Relaxed structures from a DFT study of interstitial H in amorphous InGaZnO4 of low density (5.24 g/cm³)

They can include metastable forms and reference structures, such as a clean host or a free molecule. Learned potentials proposed many of the starting structures, and made any amorphous part.

A periodic cell (Ga24HIn24O96Zn24, charge +1), relaxed in HSE06:
169
Lattice="13.1051 0 0 0 13.1051 0 0 0 13.1051" pbc="T T T"
O 5.722 12.622 0.024
Zn 4.973 1.951 0.134
Zn 10.716 4.522 0.141
Ga 9.682 7.647 0.144
O 0.284 10.476 0.179
O 1.365 5.427 0.323
O 11.404 8.184 0.334
O 5.142 4.069 0.363
O 9.348 5.891 0.53
Zn 7.528 10.094 0.514
Ga 4.677 11.082 0.534
In 2.527 7.147 0.606
O 5.631 9.454 0.55
O 3.229 1.287 0.745
Zn 12.463 12.085 0.659
O 2.871 11.295 0.822
O 10.778 13.014 0.928
O 6.613 6.615 1.158
O 8.726 8.76 1.239
O 8.049 11.824 1.262
O 6.351 2.003 1.573
O 10.256 3.298 1.676
Ga 0.598 4.449 1.698
In 1.55 0.836 1.806
O 12.071 5.463 1.773
O 0.451 2.626 1.906
Ga 8.114 5.948 1.888
Zn 5.489 8.001 1.856
O 1.253 8.271 1.903
In 12.498 7.519 2.013
Zn 1.447 10.312 1.956
Ga 5.644 3.693 2.07
In 6.468 13.039 2.124
Ga 9.495 12.591 2.174
O 3.757 7.07 2.3
Zn 11.763 2.171 2.405
O 5.074 11.495 2.448
In 8.471 2.63 2.49
O 7.311 4.368 2.529
O 0.337 12.129 2.454
Zn 9.884 9.31 2.612
O 8.291 0.692 2.999
In 10.76 4.789 3.337
O 1.328 5.085 3.302
O 10.142 11.229 3.344
O 4.435 3.823 3.404
O 9.161 6.245 3.372
O 11.376 8.46 3.436
Zn 3.263 5.435 3.484
O 2.422 0.605 3.647
O 10.973 0.867 3.558
O 2.546 10.232 3.601
O 5.604 8.603 3.792
In 3.367 8.415 3.931
In 3.623 12.068 3.892
O 5.357 0.608 4.039
Zn 5.872 10.459 4.001
In 12.156 12.377 4.009
O 12.08 3.354 4.203
O 7.335 11.62 4.239
O 9.219 3.492 4.284
O 8.753 8.934 4.441
Zn 8.13 5.024 4.695
Ga 8.874 10.782 4.671
Ga 0.43 4.353 4.766
In 4.624 2.363 4.925
O 11.738 5.931 4.877
Zn 7.06 7.973 4.948
O 3.377 6.695 5.004
In 10.358 7.546 5.043
Zn 10.524 2.095 5.056
Ga 1.698 1.291 5.194
In 7.093 0.355 5.266
O 1.84 3.12 5.251
O 6.7 6.077 5.397
O 4.487 10.941 5.424
O 0.206 0.332 5.552
O 9.013 0.872 5.935
O 11.522 11.679 5.858
O 6.6 2.357 5.968
Zn 4.8 5.922 5.979
H 11.352 10.742 6
O 3.281 1.024 6.131
O 9.379 5.993 6.205
O 4.263 3.968 6.306
O 8.973 11.036 6.463
O 0.391 4.7 6.615
In 11.232 4.911 6.666
O 10.453 3.038 6.817
Ga 2.415 3.956 6.886
O 10.604 8.762 6.891
O 7.44 8.364 6.967
O 6.28 12.58 7.024
Zn 9.816 12.648 7.045
Ga 4.827 11.438 7.12
In 8.494 2.562 7.163
Ga 12.84 12.631 7.193
In 7.672 6.242 7.384
Ga 8.895 9.445 7.378
Zn 5.662 3.368 7.502
O 2.647 5.517 7.829
O 5.432 6.539 7.826
Ga 2.828 0.86 7.92
O 0.094 10.934 7.854
O 7.399 4.2 8.023
O 11.28 0.113 8.127
In 12.279 9.165 8.136
Zn 0.652 5.909 8.187
Zn 5.646 8.383 8.21
O 1.111 0.219 8.287
O 2.356 2.674 8.293
O 0.659 7.816 8.327
O 3.764 12.415 8.325
O 5.24 10.185 8.396
Ga 6.301 0.396 8.58
O 5.092 1.801 8.603
O 11.486 5.69 8.566
O 7.995 1.097 8.652
Ga 4.018 5.909 8.949
O 8.513 10.127 9.024
O 12.438 2.835 9.117
O 8.536 6.563 9.311
Ga 11.332 1.419 9.392
Zn 1.154 11.656 9.37
Ga 1.079 3.143 9.544
O 4.947 4.456 9.643
Zn 6.705 10.44 9.747
O 9.87 2.591 9.752
Zn 11.114 4.123 9.768
O 3.587 7.481 9.807
Zn 7.057 4.624 9.945
O 11.15 8.901 9.9
O 1.017 4.935 9.96
In 10.576 6.914 9.986
Zn 4.205 11.832 10.143
O 6.157 12.436 10.119
Ga 5.118 2.719 10.222
In 1.615 8.022 10.173
O 6.292 8.472 10.265
Ga 8.355 1.777 10.358
O 0.842 10.013 10.462
Ga 7.602 7.31 10.723
O 6.931 2.844 10.755
In 9.492 10.067 10.782
O 2.365 12.321 10.827
O 11.585 0.866 11.141
O 1.235 2.254 11.124
O 10.996 5.36 11.302
O 13.098 7.377 11.305
O 4.359 1.688 11.43
O 6.917 5.804 11.471
O 9.126 8.032 11.512
In 4.572 8.499 11.521
O 8.505 0.428 11.602
O 4.303 10.566 11.602
In 0.067 5.344 11.746
O 7.655 10.701 11.671
In 12.342 9.327 11.874
O 10.908 10.977 11.852
Ga 7.031 12.438 11.851
In 2.511 0.9 11.974
Ga 12.791 1.878 12.108
In 2.082 10.644 12.128
Zn 10.301 12.859 12.149
O 2.478 8.555 12.152
O 4.35 6.782 12.619
O 12.345 3.561 12.65
Ga 5.741 5.677 12.889
O 0.523 0.513 13.074

A periodic cell (Ga24HIn24O96Zn24, charge +1), relaxed in r2SCAN:
169
Lattice="13.1051 0 0 0 13.1051 0 0 0 13.1051" pbc="T T T"
O 5.7 12.643 0.04
Zn 4.967 1.947 0.138
Zn 10.673 4.54 0.125
Ga 9.68 7.67 0.162
O 0.271 10.473 0.205
O 5.142 4.083 0.33
O 1.315 5.407 0.318
O 11.42 8.175 0.359
O 9.32 5.91 0.523
Zn 7.542 10.154 0.542
Ga 4.661 11.083 0.546
In 2.52 7.109 0.608
O 5.644 9.469 0.552
Zn 12.419 12.087 0.617
O 3.196 1.347 0.762
O 2.849 11.33 0.824
O 10.805 0.111 0.967
O 6.624 6.663 1.12
O 8.729 8.803 1.249
O 8.115 11.903 1.256
O 6.332 2.028 1.583
O 10.169 3.268 1.617
Ga 0.507 4.365 1.65
O 12.012 5.429 1.746
In 1.507 0.827 1.811
O 0.293 2.549 1.942
Ga 8.1 5.981 1.902
Zn 5.485 8.014 1.856
O 1.273 8.253 1.948
Zn 11.564 1.907 2.032
Zn 1.414 10.322 1.958
Ga 5.594 3.729 2.057
In 12.506 7.475 2.055
In 6.457 13.036 2.135
O 3.773 7.027 2.286
Ga 9.519 12.69 2.265
O 5.068 11.473 2.448
O 0.283 12.129 2.429
In 8.379 2.661 2.496
O 7.246 4.428 2.56
Zn 9.92 9.348 2.591
O 8.226 0.722 3.083
O 1.279 5.042 3.24
In 10.762 4.714 3.336
O 4.374 3.816 3.382
O 9.176 6.237 3.374
O 11.393 8.503 3.442
O 10.14 11.242 3.352
O 10.892 0.832 3.519
Zn 3.208 5.41 3.469
O 2.518 10.25 3.584
O 2.386 0.601 3.654
O 5.574 8.582 3.791
In 3.305 8.398 3.894
In 3.622 12.08 3.906
O 5.319 0.599 4.036
Zn 5.857 10.431 4.012
In 12.142 12.379 4.029
O 7.307 11.612 4.213
O 12.043 3.338 4.32
O 9.186 3.485 4.292
O 8.734 8.93 4.422
Ga 0.426 4.33 4.747
Zn 8.119 5.034 4.704
Ga 8.848 10.774 4.664
O 11.751 5.952 4.841
In 4.583 2.37 4.923
Zn 10.545 2.098 5.04
O 3.328 6.668 4.987
In 10.345 7.546 5.021
Zn 7.045 7.991 4.954
In 7.096 0.369 5.249
Ga 1.675 1.304 5.202
O 1.871 3.131 5.223
O 6.693 6.096 5.401
O 4.471 10.907 5.428
O 0.159 0.375 5.562
O 9.026 0.882 5.932
O 11.501 11.682 5.887
O 6.58 2.371 5.965
Zn 4.791 5.952 5.957
H 11.321 10.738 6.013
O 3.267 1.01 6.131
O 9.382 5.986 6.199
O 4.252 4.001 6.302
O 8.924 11.06 6.456
O 0.427 4.712 6.606
In 11.253 4.906 6.633
O 10.463 3.031 6.839
Ga 2.396 4.011 6.873
O 10.593 8.805 6.884
O 7.428 8.394 6.973
O 6.25 12.593 7.009
Zn 9.818 12.647 7.032
Ga 4.806 11.437 7.117
In 8.488 2.582 7.152
Ga 12.841 12.674 7.215
In 7.684 6.267 7.4
Ga 8.885 9.474 7.398
Zn 5.644 3.391 7.496
O 2.631 5.574 7.824
O 5.429 6.557 7.821
O 0.147 10.977 7.843
Ga 2.848 0.9 7.936
O 7.378 4.218 8.037
O 11.264 0.114 8.141
In 12.273 9.228 8.125
Zn 0.626 5.935 8.182
Zn 5.636 8.399 8.211
O 1.106 0.286 8.309
O 2.358 2.721 8.282
O 0.64 7.846 8.301
O 3.731 12.407 8.325
O 5.224 10.199 8.418
O 11.519 5.717 8.55
Ga 6.266 0.407 8.57
O 7.959 1.111 8.644
O 5.029 1.805 8.587
Ga 4.008 5.936 8.944
O 8.512 10.188 9.039
O 12.417 2.867 9.124
O 8.611 6.632 9.293
Ga 11.301 1.449 9.376
Zn 1.181 11.688 9.361
Ga 1.07 3.167 9.528
O 4.921 4.472 9.642
O 9.833 2.621 9.723
Zn 11.058 4.157 9.716
O 3.581 7.521 9.791
Zn 6.699 10.455 9.755
Zn 7.025 4.637 9.94
O 11.144 9.018 9.911
O 1.026 4.964 9.955
In 10.677 6.976 10.019
Zn 4.194 11.813 10.132
O 6.13 12.453 10.121
Ga 5.076 2.729 10.217
In 1.583 8.024 10.161
Ga 8.321 1.803 10.344
O 6.31 8.486 10.261
O 0.816 10.033 10.463
Ga 7.65 7.337 10.705
O 6.889 2.857 10.753
In 9.489 10.14 10.817
O 2.362 12.326 10.82
O 11.543 0.891 11.133
O 1.229 2.277 11.115
O 12.966 7.367 11.201
O 10.963 5.332 11.301
O 4.36 1.67 11.435
O 6.938 5.826 11.443
O 9.159 8.075 11.523
In 4.57 8.497 11.513
O 8.482 0.467 11.609
O 4.282 10.565 11.61
In 0.033 5.333 11.734
O 7.631 10.735 11.691
In 12.319 9.345 11.887
Ga 7.002 12.476 11.851
In 2.499 0.903 11.982
O 10.876 11.038 11.989
Ga 12.779 1.885 12.079
In 2.068 10.643 12.127
O 2.421 8.528 12.15
Zn 10.258 12.931 12.187
O 4.336 6.765 12.59
O 12.34 3.55 12.707
Ga 5.76 5.694 12.866
O 0.499 0.499 13.043

A periodic cell (Ga24HIn24O96Zn24, charge +1), relaxed in HSE06:
169
Lattice="13.1051 0 0 0 13.1051 0 0 0 13.1051" pbc="T T T"
O 5.719 12.631 0.028
Zn 4.936 2.005 0.143
Zn 10.672 4.536 0.116
Ga 9.662 7.666 0.145
O 0.273 10.488 0.185
O 1.327 5.407 0.335
O 11.392 8.182 0.342
O 5.119 4.102 0.368
O 9.315 5.909 0.513
Zn 7.541 10.151 0.533
Ga 4.67 11.09 0.535
In 2.499 7.135 0.604
O 5.645 9.482 0.56
Zn 12.448 12.105 0.631
O 3.19 1.333 0.75
O 2.863 11.307 0.821
O 10.802 0.076 0.959
O 6.609 6.645 1.152
O 8.724 8.794 1.239
O 8.098 11.893 1.261
O 6.322 2.037 1.581
O 10.172 3.277 1.619
Ga 0.529 4.401 1.688
In 1.509 0.861 1.808
O 12.024 5.441 1.759
O 0.305 2.58 1.905
Ga 8.103 5.969 1.892
Zn 5.472 8.019 1.851
O 1.226 8.262 1.898
In 12.476 7.493 2.023
Zn 1.428 10.313 1.95
Zn 11.577 1.945 2.071
Ga 5.603 3.731 2.08
In 6.459 13.057 2.111
Ga 9.513 12.671 2.242
O 3.738 7.075 2.294
O 5.069 11.512 2.445
O 0.3 12.148 2.438
In 8.394 2.662 2.491
O 7.263 4.413 2.551
Zn 9.897 9.336 2.602
O 8.236 0.727 3.041
In 10.763 4.727 3.334
O 1.285 5.043 3.282
O 10.135 11.241 3.344
O 4.389 3.834 3.407
O 9.177 6.233 3.36
O 11.375 8.473 3.435
O 10.906 0.836 3.52
Zn 3.209 5.442 3.479
O 2.389 0.607 3.642
O 2.533 10.244 3.587
O 5.584 8.614 3.793
In 3.349 8.423 3.925
In 3.614 12.086 3.884
O 5.33 0.62 4.035
Zn 5.856 10.47 4.001
In 12.15 12.395 4.016
O 7.325 11.621 4.239
O 12.047 3.341 4.279
O 9.19 3.493 4.274
O 8.744 8.934 4.435
Zn 8.128 5.048 4.692
Ga 8.862 10.78 4.669
Ga 0.407 4.333 4.772
In 4.6 2.374 4.927
O 11.726 5.935 4.864
Zn 7.046 7.991 4.95
Zn 10.536 2.113 5.029
O 3.349 6.701 4.997
In 10.346 7.541 5.026
In 7.087 0.373 5.243
Ga 1.678 1.3 5.192
O 1.836 3.125 5.25
O 6.688 6.096 5.395
O 4.469 10.953 5.419
O 0.18 0.351 5.555
O 9.007 0.884 5.924
O 11.519 11.684 5.859
O 6.583 2.371 5.959
Zn 4.785 5.937 5.968
H 11.34 10.748 5.996
O 3.262 1.024 6.126
O 9.365 5.998 6.199
O 4.247 3.984 6.306
O 8.971 11.039 6.46
O 0.397 4.71 6.621
In 11.226 4.912 6.65
O 10.435 3.047 6.822
Ga 2.397 3.978 6.885
O 10.593 8.761 6.9
O 7.43 8.382 6.972
O 6.271 12.601 7.011
Zn 9.803 12.661 7.032
In 8.476 2.578 7.141
Ga 4.821 11.457 7.112
Ga 12.826 12.641 7.198
In 7.66 6.256 7.381
Ga 8.891 9.454 7.387
Zn 5.649 3.384 7.498
O 2.634 5.535 7.835
O 5.418 6.559 7.821
Ga 2.815 0.871 7.917
O 0.082 10.946 7.863
O 7.383 4.217 8.02
O 11.264 0.122 8.122
In 12.263 9.18 8.14
Zn 0.636 5.925 8.187
Zn 5.641 8.403 8.206
O 1.099 0.229 8.287
O 2.344 2.687 8.287
O 0.642 7.831 8.336
O 3.758 12.431 8.321
O 5.238 10.208 8.394
Ga 6.29 0.413 8.57
O 7.98 1.123 8.646
O 5.078 1.817 8.601
O 11.471 5.708 8.554
Ga 4.009 5.928 8.947
O 8.52 10.143 9.036
O 12.425 2.844 9.121
O 8.529 6.59 9.306
Ga 11.309 1.432 9.38
Zn 1.141 11.67 9.377
Ga 1.068 3.158 9.535
O 4.93 4.473 9.645
Zn 6.706 10.456 9.747
O 9.861 2.609 9.762
Zn 11.099 4.142 9.752
O 3.573 7.498 9.809
Zn 7.035 4.644 9.94
O 11.148 8.931 9.925
O 0.997 4.946 9.96
In 10.568 6.936 9.981
Zn 4.198 11.831 10.133
O 6.148 12.453 10.113
Ga 5.103 2.733 10.221
In 1.6 8.034 10.18
O 6.282 8.494 10.264
Ga 8.338 1.803 10.351
O 0.826 10.027 10.473
Ga 7.595 7.334 10.72
O 6.914 2.866 10.756
In 9.492 10.1 10.803
O 2.361 12.329 10.826
O 11.572 0.861 11.125
O 1.234 2.265 11.113
O 10.98 5.376 11.294
O 13.088 7.383 11.314
O 4.35 1.706 11.438
O 6.902 5.828 11.463
O 9.117 8.057 11.512
In 4.558 8.508 11.518
O 8.49 0.458 11.603
O 4.294 10.574 11.601
In 0.046 5.348 11.747
O 7.652 10.731 11.677
Ga 7.017 12.465 11.842
In 12.332 9.329 11.893
O 10.883 11.008 11.926
In 2.504 0.907 11.975
Ga 12.783 1.883 12.07
In 2.075 10.653 12.129
O 2.462 8.562 12.16
Zn 10.275 12.903 12.171
O 12.31 3.554 12.637
O 4.335 6.797 12.623
Ga 5.736 5.703 12.888
O 0.509 0.52 13.052

A periodic cell (Ga24HIn24O96Zn24, charge +1), relaxed in r2SCAN:
169
Lattice="13.1051 0 0 0 13.1051 0 0 0 13.1051" pbc="T T T"
Zn 10.729 4.519 0.147
Ga 9.671 7.62 0.132
O 5.155 4.022 0.3
O 0.359 10.465 0.283
O 1.446 5.273 0.37
O 11.399 8.15 0.366
Ga 4.698 11.3 0.442
O 9.33 5.862 0.532
O 5.605 9.536 0.538
Zn 7.576 10.143 0.536
O 2.957 12.125 0.505
In 2.442 7.133 0.55
H 2.979 2.725 0.732
Zn 12.393 12.036 0.653
O 3.192 1.781 0.78
O 10.807 13.099 0.931
O 6.585 6.634 1.092
O 8.701 8.732 1.235
O 8.142 11.848 1.3
O 6.4 2.017 1.579
O 10.236 3.25 1.658
Ga 0.581 4.354 1.728
O 12.045 5.365 1.736
In 1.53 0.659 1.768
O 0.437 2.515 1.847
Zn 5.473 8.012 1.82
Ga 8.076 5.973 1.884
Ga 5.609 3.698 2.039
O 1.204 8.2 1.994
In 12.447 7.404 2.066
Zn 1.166 10.212 2.103
O 3.739 7.042 2.228
In 6.545 13.015 2.154
Zn 11.733 2.051 2.323
Ga 9.582 12.657 2.271
O 5.056 11.518 2.356
In 8.427 2.645 2.487
O 7.255 4.404 2.543
O 0.255 12.043 2.495
Zn 9.864 9.282 2.617
O 8.285 0.708 3.087
O 4.363 3.803 3.343
In 10.724 4.711 3.34
O 1.274 5.074 3.307
O 9.143 6.215 3.374
O 2.608 10.274 3.386
O 10.145 11.185 3.357
O 10.92 0.776 3.505
Zn 3.215 5.431 3.459
O 11.349 8.416 3.458
O 2.474 0.643 3.565
O 5.582 8.587 3.736
In 3.332 8.409 3.838
Zn 5.882 10.429 3.941
In 3.675 12.111 3.894
O 5.364 0.581 4.02
In 12.106 12.277 4.134
O 12.075 3.27 4.168
O 7.333 11.584 4.196
O 9.182 3.461 4.307
O 8.731 8.895 4.405
Zn 8.076 5.001 4.706
Ga 8.883 10.736 4.692
Ga 0.372 4.342 4.781
In 4.611 2.362 4.895
O 11.731 5.862 4.869
Zn 10.531 2.029 5.033
O 3.335 6.705 4.966
Zn 7.011 7.986 4.963
Ga 1.693 1.317 5.117
In 10.305 7.494 5.062
In 7.143 0.339 5.244
O 1.845 3.144 5.216
O 6.634 6.067 5.38
O 4.476 10.88 5.383
O 0.24 0.353 5.503
O 9.048 0.839 5.947
O 6.609 2.357 5.919
Zn 4.739 5.946 5.991
O 11.526 11.676 5.973
O 3.277 1.006 6.066
O 9.328 5.911 6.211
O 4.246 3.974 6.295
O 8.878 10.997 6.482
O 0.387 4.678 6.642
In 11.205 4.878 6.697
O 10.503 2.97 6.812
Ga 2.381 3.958 6.878
O 7.423 8.354 6.911
Zn 9.97 12.537 6.907
O 10.529 8.551 7.025
O 6.281 12.558 6.989
In 8.519 2.563 7.141
Ga 4.832 11.41 7.079
Ga 12.793 12.559 7.131
Zn 5.673 3.346 7.439
In 7.586 6.276 7.379
Ga 8.869 9.397 7.381
O 2.62 5.529 7.824
Ga 2.768 0.832 7.853
O 5.37 6.527 7.864
O 0.188 10.889 7.886
O 7.357 4.197 8.034
In 12.239 9.191 8.086
O 11.275 0.069 8.186
O 1.06 0.226 8.229
Zn 0.626 5.895 8.238
O 2.374 2.662 8.283
O 3.77 12.425 8.254
O 5.185 10.191 8.431
Ga 6.31 0.396 8.537
O 0.59 7.792 8.471
Zn 5.212 8.325 8.489
O 7.97 1.158 8.649
O 5.097 1.808 8.567
O 11.506 5.649 8.594
Ga 3.961 5.855 8.997
O 8.558 10.034 9.072
O 12.469 2.837 9.204
O 8.489 6.583 9.294
Ga 11.337 1.412 9.379
Zn 1.128 11.676 9.363
Ga 1.129 3.108 9.582
Zn 6.754 10.418 9.673
O 9.89 2.631 9.772
O 4.877 4.453 9.768
O 3.65 7.554 9.76
Zn 11.165 4.127 9.881
Zn 7.006 4.609 9.94
In 10.506 6.927 9.902
O 1.084 4.916 9.987
O 11.25 8.873 10.002
Zn 4.221 11.806 10.048
O 6.2 12.404 10.061
Ga 5.083 2.682 10.196
In 1.691 8.099 10.225
Ga 8.359 1.823 10.344
O 6.262 8.523 10.339
O 0.851 10.036 10.568
Ga 7.579 7.331 10.721
O 2.375 12.324 10.707
O 6.89 2.828 10.809
In 9.566 10.078 10.83
O 11.619 0.835 11.132
O 1.336 2.225 11.177
O 11.067 5.473 11.329
O 4.415 1.577 11.425
O 6.913 5.8 11.449
O 9.117 8.03 11.508
O 8.553 0.453 11.567
O 0.378 7.379 11.674
O 4.365 10.73 11.656
O 7.699 10.714 11.694
In 0.127 5.313 11.781
In 4.69 8.629 11.754
Ga 7.087 12.456 11.772
In 12.404 9.27 11.947
In 2.587 0.788 12.023
O 10.964 10.972 11.984
Ga 12.836 1.842 12.084
In 2.092 10.779 12.176
Zn 10.318 12.89 12.158
O 2.639 8.751 12.309
O 4.287 6.742 12.537
O 12.312 3.519 12.589
Ga 5.698 5.664 12.836
O 0.553 0.43 13.031
Zn 5.31 1.91 13.07
O 5.844 12.789 13.103

A periodic cell (Ga24HIn24O96Zn24, charge +1), relaxed in HSE06:
169
Lattice="13.1051 0 0 0 13.1051 0 0 0 13.1051" pbc="T T T"
Zn 10.738 4.52 0.144
Ga 9.664 7.63 0.123
O 5.152 4.029 0.316
O 11.391 8.157 0.335
O 0.361 10.473 0.264
O 1.436 5.313 0.373
Ga 4.7 11.312 0.436
O 9.335 5.874 0.521
O 5.592 9.548 0.548
Zn 7.571 10.142 0.526
O 2.961 12.111 0.486
In 2.448 7.153 0.571
H 2.96 2.715 0.709
Zn 12.423 12.051 0.673
O 3.177 1.777 0.772
O 10.791 13.033 0.918
O 6.584 6.627 1.109
O 8.706 8.741 1.224
O 8.112 11.836 1.319
O 6.388 2.011 1.58
O 10.245 3.273 1.663
Ga 0.59 4.387 1.736
In 1.526 0.697 1.781
O 12.053 5.386 1.753
Zn 5.477 8.012 1.829
O 0.457 2.548 1.873
Ga 8.084 5.956 1.869
Ga 5.617 3.69 2.046
In 12.427 7.429 2.031
O 1.173 8.209 1.953
Zn 1.17 10.211 2.105
In 6.548 13.031 2.153
O 3.727 7.081 2.25
Ga 9.568 12.638 2.252
Zn 11.753 2.116 2.378
O 5.056 11.548 2.357
In 8.449 2.65 2.482
O 7.271 4.384 2.51
O 0.271 12.054 2.505
Zn 9.849 9.286 2.626
O 8.301 0.719 3.049
In 10.724 4.743 3.342
O 1.289 5.072 3.324
O 4.392 3.813 3.366
O 9.137 6.219 3.358
O 11.34 8.403 3.439
O 2.622 10.263 3.394
O 10.142 11.196 3.356
O 10.938 0.8 3.504
Zn 3.224 5.451 3.477
O 2.478 0.633 3.563
O 5.601 8.615 3.742
In 3.378 8.432 3.873
Zn 5.889 10.463 3.936
In 3.671 12.109 3.881
O 5.378 0.591 4.03
In 12.111 12.31 4.124
O 12.067 3.306 4.169
O 7.35 11.599 4.216
O 9.186 3.479 4.287
O 8.747 8.91 4.412
Zn 8.099 5.028 4.709
Ga 8.899 10.75 4.701
Ga 0.375 4.347 4.789
In 4.638 2.364 4.904
O 11.708 5.881 4.878
Zn 10.501 2.046 5.029
O 3.363 6.732 4.979
Zn 7.026 7.987 4.967
Ga 1.706 1.313 5.116
In 10.317 7.513 5.065
O 1.824 3.138 5.236
In 7.134 0.333 5.26
O 6.638 6.07 5.39
O 4.474 10.905 5.378
O 0.269 0.335 5.498
O 9.031 0.848 5.948
O 6.608 2.344 5.937
O 11.523 11.706 5.946
Zn 4.748 5.938 6.008
O 3.284 1.024 6.066
O 9.324 5.937 6.207
O 4.25 3.96 6.299
O 8.897 10.996 6.487
O 0.358 4.684 6.637
In 11.19 4.894 6.689
O 10.464 3.003 6.801
Ga 2.391 3.926 6.882
O 7.45 8.344 6.902
Zn 9.974 12.551 6.903
O 10.546 8.566 7.002
O 6.284 12.549 6.997
Ga 4.832 11.408 7.08
Ga 12.789 12.542 7.121
In 8.506 2.558 7.152
In 7.587 6.281 7.38
Ga 8.882 9.393 7.371
Zn 5.674 3.339 7.456
Ga 2.757 0.813 7.841
O 2.619 5.492 7.823
O 5.365 6.523 7.877
O 0.145 10.869 7.888
O 7.361 4.202 8.031
In 12.242 9.155 8.09
O 11.284 0.073 8.184
O 1.065 0.187 8.211
Zn 0.63 5.885 8.227
O 3.777 12.427 8.249
O 2.36 2.637 8.283
O 5.174 10.179 8.42
Ga 6.314 0.388 8.54
O 0.606 7.784 8.459
Zn 5.148 8.313 8.534
O 5.114 1.801 8.584
O 11.475 5.646 8.587
O 7.966 1.161 8.653
Ga 3.957 5.83 8.992
O 8.55 10.01 9.063
O 12.476 2.815 9.21
O 8.475 6.574 9.301
Ga 11.347 1.395 9.395
Zn 1.11 11.656 9.359
Ga 1.13 3.097 9.589
Zn 6.747 10.4 9.66
O 9.9 2.607 9.787
O 4.871 4.431 9.762
O 3.622 7.518 9.76
Zn 11.17 4.113 9.858
Zn 6.998 4.603 9.944
In 10.492 6.899 9.916
O 1.07 4.9 9.99
O 11.238 8.833 9.983
Zn 4.216 11.805 10.048
O 6.201 12.39 10.056
Ga 5.091 2.668 10.207
In 1.681 8.088 10.222
Ga 8.364 1.812 10.348
O 6.238 8.515 10.36
O 0.86 10.019 10.564
Ga 7.561 7.325 10.717
O 2.368 12.31 10.712
O 6.897 2.821 10.808
In 9.557 10.046 10.806
O 11.633 0.836 11.147
O 1.344 2.205 11.173
O 11.074 5.451 11.32
O 4.398 1.583 11.434
O 6.892 5.803 11.452
O 9.1 8.019 11.501
O 8.553 0.436 11.557
O 0.349 7.382 11.636
O 4.359 10.719 11.654
O 7.709 10.707 11.686
In 0.131 5.324 11.777
In 4.689 8.637 11.787
Ga 7.091 12.441 11.762
In 12.403 9.278 11.93
O 10.963 10.949 11.911
In 2.582 0.768 12.024
Ga 12.847 1.853 12.086
Zn 10.328 12.861 12.142
In 2.095 10.763 12.17
O 2.633 8.738 12.299
O 12.343 3.532 12.596
O 4.297 6.764 12.575
Ga 5.695 5.668 12.851
O 0.563 0.457 13.055
Zn 5.294 1.912 13.079
O 5.854 12.781 13.092
